Relaxed structures: In(101) on Sc2O3(110) (bixbyite structure)

The metal film is strained to fit the substrate, and the learned potential PET-MAD placed it. DFT then relaxed the substrate's upper half and the film's two nearest planes, with the rest of the film rigid.

The strained film alone (60 In atoms), relaxed in r2SCAN+rVV10:
60
Lattice="8.4983 0 0 2.8328 16.0246 0 0 0 34.4887" pbc="T T F"
In 4.294 15.274 19.701
In 7.328 7.874 19.924
In 4.617 9.428 20.316
In 9.651 11.394 20.335
In 7.001 13.144 20.422
In 4.474 3.302 20.522
In 1.795 8.355 20.542
In 9.863 14.537 20.475
In 1.551 2.203 20.631
In 7.363 4.669 20.584
In 4.198 0.206 20.699
In 1.841 5.293 20.704
In 4.037 12.343 20.689
In 7.073 1.536 20.756
In 4.724 6.392 20.789
In 7.149 10.329 21.952
In 2.945 14.134 23.143
In 8.197 14.299 23.246
In 2.309 0.098 23.346
In 2.774 3.344 23.402
In 5.755 4.426 23.413
In 8.687 5.345 23.429
In 6.299 7.674 23.387
In 3.932 9.877 23.365
In 5.692 12.618 23.447
In 5.285 1.303 23.474
In 8.35 2.036 23.491
In 3.262 6.595 23.479
In 9.287 8.514 23.454
In 9.695 11.57 23.494
In 0.378 0.514 26.062
In 3.399 1.582 26.062
In 6.421 2.65 26.062
In 0.944 3.718 26.062
In 3.966 4.787 26.062
In 6.987 5.855 26.062
In 1.511 6.923 26.062
In 4.532 7.992 26.062
In 7.554 9.06 26.062
In 2.077 10.128 26.062
In 5.099 11.197 26.062
In 8.12 12.265 26.062
In 2.644 13.333 26.062
In 5.665 14.402 26.062
In 8.687 15.47 26.062
In 6.989 1.043 28.762
In 1.512 2.111 28.762
In 4.534 3.179 28.762
In 7.556 4.248 28.762
In 2.079 5.316 28.762
In 5.101 6.384 28.762
In 8.122 7.452 28.762
In 2.646 8.521 28.762
In 5.667 9.589 28.762
In 8.689 10.657 28.762
In 3.212 11.726 28.762
In 6.234 12.794 28.762
In 9.255 13.862 28.762
In 3.779 14.931 28.762
In 6.8 15.999 28.762

The substrate's slab alone (96 O and 64 Sc atoms), relaxed in r2SCAN+rVV10:
160
Lattice="8.4983 0 0 2.8328 16.0246 0 0 0 34.4887" pbc="T T F"
O 5.356 1.201 5.5
O 4.779 6.732 5.508
O 2.523 9.213 5.5
O 10.444 14.744 5.508
Sc 1.056 5.086 5.617
O 8.932 7.026 5.58
Sc 6.721 13.098 5.617
O 6.099 15.039 5.58
O 2.112 3.327 5.669
O 7.778 11.339 5.669
Sc 4.031 2.662 5.793
O 7.66 4.728 5.83
Sc 6.845 6.725 5.796
Sc 9.697 10.675 5.793
O 4.827 12.741 5.83
Sc 4.013 14.737 5.796
O 0.856 0.672 5.874
O 6.522 8.684 5.874
Sc 7.277 0.722 5.96
Sc 4.444 8.734 5.96
O 4.845 3.979 7
Sc 1.595 7.855 7.01
O 10.511 11.991 7
Sc 7.261 15.867 7.01
Sc 1.361 2.012 7.245
O 2.139 5.746 7.156
Sc 7.027 10.024 7.245
O 7.804 13.758 7.156
O 7.809 2.316 7.304
Sc 4.238 5.977 7.326
O 4.976 10.328 7.304
Sc 9.903 13.989 7.326
O 3.474 1.665 7.42
O 9.14 9.677 7.42
Sc 6.873 4.112 7.621
Sc 4.04 12.124 7.621
O 6.303 6.198 7.683
O 3.655 7.965 7.674
O 3.47 14.211 7.683
O 9.321 15.977 7.674
O 0.818 0.731 8.933
Sc 4.021 3.147 8.887
O 9.319 7.304 8.915
O 6.483 8.743 8.933
Sc 9.687 11.159 8.887
O 6.487 15.316 8.915
O 1.894 3.238 8.996
O 7.559 11.25 8.996
Sc 7.296 1.279 9.107
Sc 1.614 5.287 9.134
Sc 4.463 9.291 9.107
Sc 7.28 13.3 9.134
O 8.089 4.862 9.195
O 5.256 12.874 9.195
O 6.062 3.002 9.269
O 3.776 5.174 9.267
O 3.229 11.015 9.269
O 9.441 13.187 9.267
Sc 7.292 6.878 9.362
Sc 4.459 14.89 9.362
O 6.336 0.096 10.507
O 3.503 8.108 10.507
Sc 1.61 1.864 10.559
O 3.761 2.042 10.587
Sc 7.275 9.876 10.559
O 9.427 10.054 10.587
Sc 7.076 4.009 10.836
O 6.078 5.863 10.77
Sc 1.416 8.01 10.808
Sc 4.243 12.021 10.836
O 3.245 13.876 10.77
Sc 7.081 16.023 10.808
O 8.086 2.149 10.91
O 5.253 10.161 10.91
O 1.897 5.97 11.083
Sc 4.046 6.153 11.085
O 7.563 13.982 11.083
Sc 9.712 14.165 11.085
O 7.829 7.912 11.157
O 4.996 15.925 11.157
Sc 6.876 1.147 12.319
Sc 4.043 9.16 12.319
O 1.894 2.821 12.402
O 8.089 4.99 12.41
O 7.56 10.833 12.402
O 5.256 13.002 12.41
O 6.07 3.139 12.473
O 3.237 11.152 12.473
Sc 4.039 2.721 12.59
Sc 6.878 6.715 12.57
Sc 9.705 10.733 12.59
Sc 4.045 14.728 12.57
O 4.844 0.722 12.72
O 3.76 4.774 12.662
O 4.843 7.283 12.732
O 2.011 8.734 12.72
O 9.425 12.787 12.662
O 10.509 15.296 12.732
Sc 1.614 4.873 12.848
Sc 7.28 12.886 12.848
O 7.821 1.776 14.045
O 7.697 7.995 13.977
O 4.988 9.788 14.045
O 4.864 16.008 13.977
Sc 7.284 3.85 14.051
Sc 4.451 11.862 14.051
Sc 1.414 2.002 14.259
Sc 4.239 6.008 14.293
O 2.166 6.34 14.259
Sc 7.079 10.014 14.259
Sc 9.905 14.021 14.293
O 7.831 14.352 14.259
O 6.326 5.66 14.366
O 3.494 13.672 14.366
Sc 4.029 0.152 14.513
Sc 9.694 8.164 14.513
O 3.49 2.231 14.574
O 9.155 10.243 14.574
O 0.822 4.009 14.651
O 6.487 12.021 14.651
Sc 6.846 7.106 15.805
Sc 4.013 15.118 15.805
O 6.454 3.248 15.867
O 3.641 4.715 15.919
O 4.737 7.242 15.9
O 3.621 11.261 15.867
O 9.306 12.728 15.919
O 10.403 15.254 15.9
O 0.93 1.198 16.133
Sc 7.281 1.267 16.063
Sc 1.636 5.294 16.142
O 6.595 9.21 16.133
Sc 4.449 9.279 16.063
Sc 7.302 13.306 16.142
O 5.215 0.88 16.156
O 8.916 7.011 16.218
O 2.382 8.893 16.156
O 6.083 15.023 16.218
Sc 4.385 2.84 16.459
Sc 10.05 10.852 16.459
O 9.204 4.085 17.477
Sc 4.487 5.781 17.463
O 6.58 5.99 17.459
O 6.372 12.097 17.477
Sc 10.152 13.793 17.463
O 3.748 14.003 17.459
Sc 7.033 3.984 17.646
Sc 9.903 7.987 17.61
Sc 4.2 11.996 17.646
Sc 7.07 15.999 17.61
O 3.155 1.708 17.816
Sc 1.152 2.216 17.805
O 2.604 6.429 17.837
O 8.82 9.72 17.816
Sc 6.817 10.229 17.805
O 8.27 14.441 17.837
O 7.653 1.958 17.983
O 4.82 9.97 17.983
O 5.056 3.921 18.064
O 2.224 11.934 18.064

The strained film alone (60 In atoms), relaxed in r2SCAN+rVV10:
60
Lattice="8.4983 0 0 2.8328 16.0246 0 0 0 34.4887" pbc="T T F"
In 7.739 0.284 19.998
In 2.262 1.352 19.998
In 5.284 2.421 19.998
In 8.306 3.489 19.998
In 2.829 4.557 19.998
In 5.85 5.626 19.998
In 8.872 6.694 19.998
In 3.395 7.762 19.999
In 6.417 8.831 19.998
In 9.439 9.899 19.998
In 3.962 10.967 19.998
In 6.984 12.036 19.998
In 10.005 13.104 19.998
In 4.529 14.172 19.998
In 7.55 15.241 19.998
In 5.912 0.751 22.759
In 0.436 1.82 22.759
In 3.457 2.888 22.759
In 6.479 3.956 22.759
In 1.002 5.024 22.759
In 4.024 6.093 22.759
In 7.045 7.161 22.759
In 1.569 8.229 22.759
In 4.59 9.298 22.759
In 7.612 10.366 22.759
In 2.135 11.434 22.759
In 5.157 12.503 22.759
In 8.179 13.571 22.759
In 2.702 14.639 22.759
In 5.723 15.708 22.759
In 1.004 0.189 25.409
In 4.026 1.258 25.409
In 7.047 2.326 25.409
In 1.571 3.394 25.409
In 4.592 4.462 25.409
In 7.614 5.531 25.409
In 2.137 6.599 25.409
In 5.159 7.667 25.409
In 8.18 8.736 25.409
In 2.704 9.804 25.409
In 5.725 10.872 25.409
In 8.747 11.941 25.409
In 3.27 13.009 25.409
In 6.292 14.077 25.409
In 9.314 15.146 25.409
In 7.616 0.718 28.108
In 2.139 1.787 28.108
In 5.161 2.855 28.108
In 8.182 3.923 28.108
In 2.706 4.992 28.108
In 5.727 6.06 28.108
In 8.749 7.128 28.108
In 3.272 8.196 28.108
In 6.294 9.265 28.108
In 9.315 10.333 28.108
In 3.839 11.401 28.108
In 6.86 12.47 28.108
In 9.882 13.538 28.108
In 4.405 14.606 28.108
In 7.427 15.675 28.108
